Relaxed structures: Fr11RbH4Cl8

A second Rb atom was put on Fr sites at different distances from the first, in Rb-doped Fr3HCl2. All runs used one cell of 24 atoms, in which the atoms and the lattice relaxed.

Fr11RbH4Cl8 (P3m1), relaxed in HSE06:
{"group": "P3m1", "cell": {"a": 9.823, "c": 12.123}, "sites": [["Cl", "1a", 0, 0, 0.8238], ["Cl", "1c", "2/3", "1/3", 0.1764], ["Cl", "3d", 0.0002, 0.5001, 0.8238], ["Cl", "3d", 0.1621, 0.3243, 0.1822], ["Fr", "1b", "1/3", "2/3", 0.0042], ["Fr", "1c", "2/3", "1/3", 0.6468], ["Fr", "3d", 0, 0.5, 0.3536], ["Fr", "3d", 0.1659, 0.3319, 0.6449], ["Fr", "3d", 0.3323, 0.1661, 0.0012], ["H", "1b", "1/3", "2/3", 0.4996], ["H", "3d", 0.3232, 0.1616, 0.4953], ["Rb", "1a", 0, 0, 0.3463]]}

Fr11RbH4Cl8 (P3m1), relaxed in PBEsol:
{"group": "P3m1", "cell": {"a": 9.602, "c": 11.872}, "sites": [["Cl", "1a", 0, 0, 0.8233], ["Cl", "1c", "2/3", "1/3", 0.1771], ["Cl", "3d", 0.0003, 0.5002, 0.8235], ["Cl", "3d", 0.1624, 0.3248, 0.1823], ["Fr", "1b", "1/3", "2/3", 0.0042], ["Fr", "1c", "2/3", "1/3", 0.6458], ["Fr", "3d", 0.0002, 0.5001, 0.3546], ["Fr", "3d", 0.166, 0.332, 0.6441], ["Fr", "3d", 0.3323, 0.1662, 0.0012], ["H", "1b", "1/3", "2/3", 0.4997], ["H", "3d", 0.3238, 0.1619, 0.4953], ["Rb", "1a", 0, 0, 0.347]]}

Fr11RbH4Cl8 (P3m1), relaxed in r2SCAN:
{"group": "P3m1", "cell": {"a": 9.757, "c": 12.081}, "sites": [["Cl", "1a", 0, 0, 0.8229], ["Cl", "1c", "2/3", "1/3", 0.1774], ["Cl", "3d", 0.0003, 0.5002, 0.8231], ["Cl", "3d", 0.1617, 0.3233, 0.1834], ["Fr", "1b", "1/3", "2/3", 0.0051], ["Fr", "1c", "2/3", "1/3", 0.6446], ["Fr", "3d", 0.0001, 0.5001, 0.3553], ["Fr", "3d", 0.1661, 0.3321, 0.6434], ["Fr", "3d", 0.3323, 0.1661, 0.0012], ["H", "1b", "1/3", "2/3", 0.4998], ["H", "3d", 0.322, 0.161, 0.4945], ["Rb", "1a", 0, 0, 0.3477]]}

Fr5RbH2Cl4 (Cm), close pair, relaxed in HSE06:
{"group": "Cm", "cell": {"a": 16.915, "b": 9.771, "c": 12.049, "beta": 90.04}, "sites": [["Cl", "2a", 0.1664, 0.5, 0.824], ["Cl", "2a", 0.171, 0, 0.8184], ["Cl", "2a", 0.3289, 0, 0.1817], ["Cl", "2a", 0.3335, 0.5, 0.1759], ["Cl", "4b", 0.0856, 0.2431, 0.182], ["Cl", "4b", 0.4145, 0.2431, 0.8182], ["Fr", "2a", 0.0007, 0, 0.997], ["Fr", "2a", 0.1668, 0.5, 0.3543], ["Fr", "2a", 0.3333, 0.5, 0.6462], ["Fr", "2a", 0.4994, 0, 0.0032], ["Fr", "4b", 0.0838, 0.2487, 0.6438], ["Fr", "4b", 0.25, 0.2484, 0], ["Fr", "4b", 0.4162, 0.2489, 0.3559], ["H", "2a", 0.0049, 0, 0.4958], ["H", "2a", 0.495, 0, 0.504], ["H", "4b", 0.2501, 0.2348, 0.5002], ["Rb", "2a", 0.1679, 0, 0.3488], ["Rb", "2a", 0.3319, 0, 0.6504]]}

Fr5RbH2Cl4 (Cm), close pair, relaxed in PBEsol:
{"group": "Cm", "cell": {"a": 16.537, "b": 9.552, "c": 11.802, "beta": 90.05}, "sites": [["Cl", "2a", 0.1665, 0.5, 0.8234], ["Cl", "2a", 0.171, 0, 0.8179], ["Cl", "2a", 0.3291, 0, 0.1823], ["Cl", "2a", 0.3336, 0.5, 0.1767], ["Cl", "4b", 0.0855, 0.2429, 0.1824], ["Cl", "4b", 0.4144, 0.2429, 0.8176], ["Fr", "2a", 0.0006, 0, 0.9968], ["Fr", "2a", 0.1666, 0.5, 0.3552], ["Fr", "2a", 0.3333, 0.5, 0.6443], ["Fr", "2a", 0.4994, 0, 0.0032], ["Fr", "4b", 0.0836, 0.2489, 0.6428], ["Fr", "4b", 0.25, 0.2485, 0.0002], ["Fr", "4b", 0.4164, 0.2488, 0.357], ["H", "2a", 0.0049, 0, 0.4956], ["H", "2a", 0.495, 0, 0.5045], ["H", "4b", 0.25, 0.2346, 0.4999], ["Rb", "2a", 0.1681, 0, 0.3501], ["Rb", "2a", 0.332, 0, 0.6499]]}

Fr5RbH2Cl4 (Cm), close pair, relaxed in r2SCAN:
{"group": "Cm", "cell": {"a": 16.803, "b": 9.708, "c": 12.01, "beta": 90.05}, "sites": [["Cl", "2a", 0.1663, 0.5, 0.8231], ["Cl", "2a", 0.1717, 0, 0.8169], ["Cl", "2a", 0.3283, 0, 0.183], ["Cl", "2a", 0.3336, 0.5, 0.1767], ["Cl", "4b", 0.0859, 0.242, 0.1832], ["Cl", "4b", 0.4142, 0.2419, 0.8168], ["Fr", "2a", 0.0006, 0, 0.996], ["Fr", "2a", 0.1667, 0.5, 0.3566], ["Fr", "2a", 0.3334, 0.5, 0.6442], ["Fr", "2a", 0.4994, 0, 0.0041], ["Fr", "4b", 0.0837, 0.2488, 0.6425], ["Fr", "4b", 0.25, 0.2484, 0.9999], ["Fr", "4b", 0.4163, 0.249, 0.3575], ["H", "2a", 0.0058, 0, 0.4947], ["H", "2a", 0.4943, 0, 0.5051], ["H", "4b", 0.25, 0.2331, 0.5001], ["Rb", "2a", 0.1678, 0, 0.3502], ["Rb", "2a", 0.332, 0, 0.6495]]}

Fr5RbH2Cl4 (Cm), middle pair, relaxed in HSE06:
{"group": "Cm", "cell": {"a": 16.904, "b": 9.769, "c": 12.025, "beta": 90.01}, "sites": [["Cl", "2a", 0.1607, 0, 0.8297], ["Cl", "2a", 0.1716, 0.5, 0.8164], ["Cl", "2a", 0.3334, 0, 0.1776], ["Cl", "2a", 0.3391, 0.5, 0.17], ["Cl", "4b", 0.0804, 0.242, 0.1701], ["Cl", "4b", 0.4173, 0.2638, 0.8238], ["Fr", "2a", 0.0002, 0.5, 0.9955], ["Fr", "2a", 0.1657, 0, 0.3526], ["Fr", "2a", 0.1677, 0.5, 0.3498], ["Fr", "2a", 0.3332, 0, 0.6519], ["Fr", "4b", 0.0831, 0.2491, 0.6463], ["Fr", "4b", 0.2503, 0.2507, 0.9989], ["Fr", "4b", 0.4166, 0.2522, 0.3553], ["H", "2a", 0, 0.5, 0.5005], ["H", "2a", 0.4947, 0.5, 0.505], ["H", "4b", 0.2524, 0.2572, 0.5044], ["Rb", "2a", 0.3346, 0.5, 0.655], ["Rb", "2a", 0.4992, 0.5, 0.9983]]}

Fr5RbH2Cl4 (Cm), middle pair, relaxed in PBEsol:
{"group": "Cm", "cell": {"a": 16.541, "b": 9.556, "c": 11.779, "beta": 90.01}, "sites": [["Cl", "2a", 0.1605, 0, 0.829], ["Cl", "2a", 0.1712, 0.5, 0.8165], ["Cl", "2a", 0.3334, 0, 0.1776], ["Cl", "2a", 0.3395, 0.5, 0.1705], ["Cl", "4b", 0.0802, 0.2413, 0.1705], ["Cl", "4b", 0.4175, 0.2645, 0.8238], ["Fr", "2a", 0.0001, 0.5, 0.9957], ["Fr", "2a", 0.166, 0, 0.354], ["Fr", "2a", 0.1674, 0.5, 0.3506], ["Fr", "2a", 0.3334, 0, 0.6508], ["Fr", "4b", 0.0831, 0.2495, 0.6456], ["Fr", "4b", 0.2502, 0.2507, 0.9988], ["Fr", "4b", 0.4166, 0.2516, 0.3555], ["H", "2a", 0.4947, 0.5, 0.505], ["H", "2a", 0.5, 0, 0.5002], ["H", "4b", 0.2525, 0.2577, 0.5049], ["Rb", "2a", 0.3341, 0.5, 0.6537], ["Rb", "2a", 0.4993, 0.5, 0.9983]]}

Fr5RbH2Cl4 (Cm), middle pair, relaxed in r2SCAN:
{"group": "Cm", "cell": {"a": 16.793, "b": 9.705, "c": 11.974, "beta": 90.02}, "sites": [["Cl", "2a", 0.1597, 0, 0.8294], ["Cl", "2a", 0.1721, 0.5, 0.8151], ["Cl", "2a", 0.3335, 0, 0.1783], ["Cl", "2a", 0.3402, 0.5, 0.1702], ["Cl", "4b", 0.0798, 0.2403, 0.1702], ["Cl", "4b", 0.4175, 0.2661, 0.8233], ["Fr", "2a", 0.0002, 0.5, 0.9947], ["Fr", "2a", 0.1659, 0, 0.3552], ["Fr", "2a", 0.1675, 0.5, 0.3499], ["Fr", "2a", 0.3332, 0, 0.6515], ["Fr", "4b", 0.0831, 0.2493, 0.6445], ["Fr", "4b", 0.2503, 0.2507, 0.9989], ["Fr", "4b", 0.4166, 0.2518, 0.3567], ["H", "2a", 0.494, 0.5, 0.5058], ["H", "2a", 0.5, 0, 0.5002], ["H", "4b", 0.2528, 0.2587, 0.5055], ["Rb", "2a", 0.3344, 0.5, 0.6533], ["Rb", "2a", 0.4992, 0.5, 0.9982]]}

Fr5RbH2Cl4 (P3m1), far pair, relaxed in HSE06:
{"group": "P3m1", "cell": {"a": 9.784, "c": 12.056}, "sites": [["Cl", "1a", 0, 0, 0.8247], ["Cl", "1c", "2/3", "1/3", 0.1754], ["Cl", "3d", 0.1625, 0.325, 0.1812], ["Cl", "3d", 0.5041, 0.0082, 0.8189], ["Fr", "1b", "1/3", "2/3", 0.0002], ["Fr", "3d", 0.1654, 0.3309, 0.6441], ["Fr", "3d", 0.3333, 0.1666, 0.0001], ["Fr", "3d", 0.5011, 0.0023, 0.3557], ["H", "1b", "1/3", "2/3", 0.5], ["H", "3d", 0.3333, 0.1667, 0.5], ["Rb", "1a", 0, 0, 0.3411], ["Rb", "1c", "2/3", "1/3", 0.6589]]}

Fr5RbH2Cl4 (P3m1), far pair, relaxed in PBEsol:
{"group": "P3m1", "cell": {"a": 9.564, "c": 11.818}, "sites": [["Cl", "1a", 0, 0, 0.8232], ["Cl", "1c", "2/3", "1/3", 0.1765], ["Cl", "3d", 0.1626, 0.3252, 0.1818], ["Cl", "3d", 0.504, 0.008, 0.8181], ["Fr", "1b", "1/3", "2/3", 0], ["Fr", "3d", 0.166, 0.332, 0.643], ["Fr", "3d", 0.3334, 0.1667, 0.9998], ["Fr", "3d", 0.5008, 0.0016, 0.3572], ["H", "1b", "1/3", "2/3", 0.5], ["H", "3d", 0.3333, 0.1666, 0.5], ["Rb", "1a", 0, 0, 0.3443], ["Rb", "1c", "2/3", "1/3", 0.6559]]}

Fr5RbH2Cl4 (P3m1), far pair, relaxed in r2SCAN:
{"group": "P3m1", "cell": {"a": 9.728, "c": 12.025}, "sites": [["Cl", "1a", 0, 0, 0.8235], ["Cl", "1c", "2/3", "1/3", 0.1765], ["Cl", "3d", 0.1622, 0.3243, 0.1824], ["Cl", "3d", 0.5046, 0.0092, 0.8175], ["Fr", "1b", "1/3", "2/3", 0], ["Fr", "3d", 0.1658, 0.3315, 0.6426], ["Fr", "3d", 0.3333, 0.1667, 0], ["Fr", "3d", 0.5009, 0.0019, 0.3574], ["H", "1b", "1/3", "2/3", 0.5], ["H", "3d", 0.3333, 0.1667, 0.5], ["Rb", "1a", 0, 0, 0.3437], ["Rb", "1c", "2/3", "1/3", 0.6566]]}

Fr3HCl2 (P3m1), relaxed in HSE06:
{"group": "P3m1", "cell": {"a": 9.877, "c": 12.191}, "sites": [["Cl", "1a", 0, 0, 0.8235], ["Cl", "1c", "2/3", "1/3", 0.1763], ["Cl", "3d", 0.1666, 0.3332, 0.1764], ["Cl", "3d", 0.5, 0, 0.8237], ["Fr", "1a", 0, 0, 0.3533], ["Fr", "1b", "1/3", "2/3", 0.0001], ["Fr", "1c", "2/3", "1/3", 0.647], ["Fr", "3d", 0.0001, 0.5, 0.3523], ["Fr", "3d", 0.1668, 0.3337, 0.6476], ["Fr", "3d", 0.3332, 0.1666, 0], ["H", "1b", "1/3", "2/3", 0.5001], ["H", "3d", 0.3332, 0.1666, 0.4999]]}

Fr3HCl2 (P3m1), relaxed in PBEsol:
{"group": "P3m1", "cell": {"a": 9.647, "c": 11.932}, "sites": [["Cl", "1a", 0, 0, 0.823], ["Cl", "1c", "2/3", "1/3", 0.1771], ["Cl", "3d", 0, 0.5, 0.8229], ["Cl", "3d", 0.1667, 0.3334, 0.177], ["Fr", "1a", 0, 0, 0.3537], ["Fr", "1b", "1/3", "2/3", 0.9998], ["Fr", "1c", "2/3", "1/3", 0.6463], ["Fr", "3d", 0.1666, 0.3332, 0.646], ["Fr", "3d", 0.3334, 0.1667, 0.9999], ["Fr", "3d", 0.5, 0, 0.3541], ["H", "1b", "1/3", "2/3", 0.5], ["H", "3d", 0.3333, 0.1666, 0.5001]]}

Fr3HCl2 (P3m1), relaxed in r2SCAN:
{"group": "P3m1", "cell": {"a": 9.815, "c": 12.151}, "sites": [["Cl", "1a", 0, 0, 0.8228], ["Cl", "1c", "2/3", "1/3", 0.1772], ["Cl", "3d", 0.1667, 0.3334, 0.1771], ["Cl", "3d", 0.5001, 0.0002, 0.823], ["Fr", "1a", 0, 0, 0.3548], ["Fr", "1b", "1/3", "2/3", 0.0002], ["Fr", "1c", "2/3", "1/3", 0.6453], ["Fr", "3d", 0.0002, 0.5001, 0.3537], ["Fr", "3d", 0.1668, 0.3337, 0.6461], ["Fr", "3d", 0.3332, 0.1666, 0.0002], ["H", "1b", "1/3", "2/3", 0.5001], ["H", "3d", 0.3332, 0.1666, 0.4998]]}
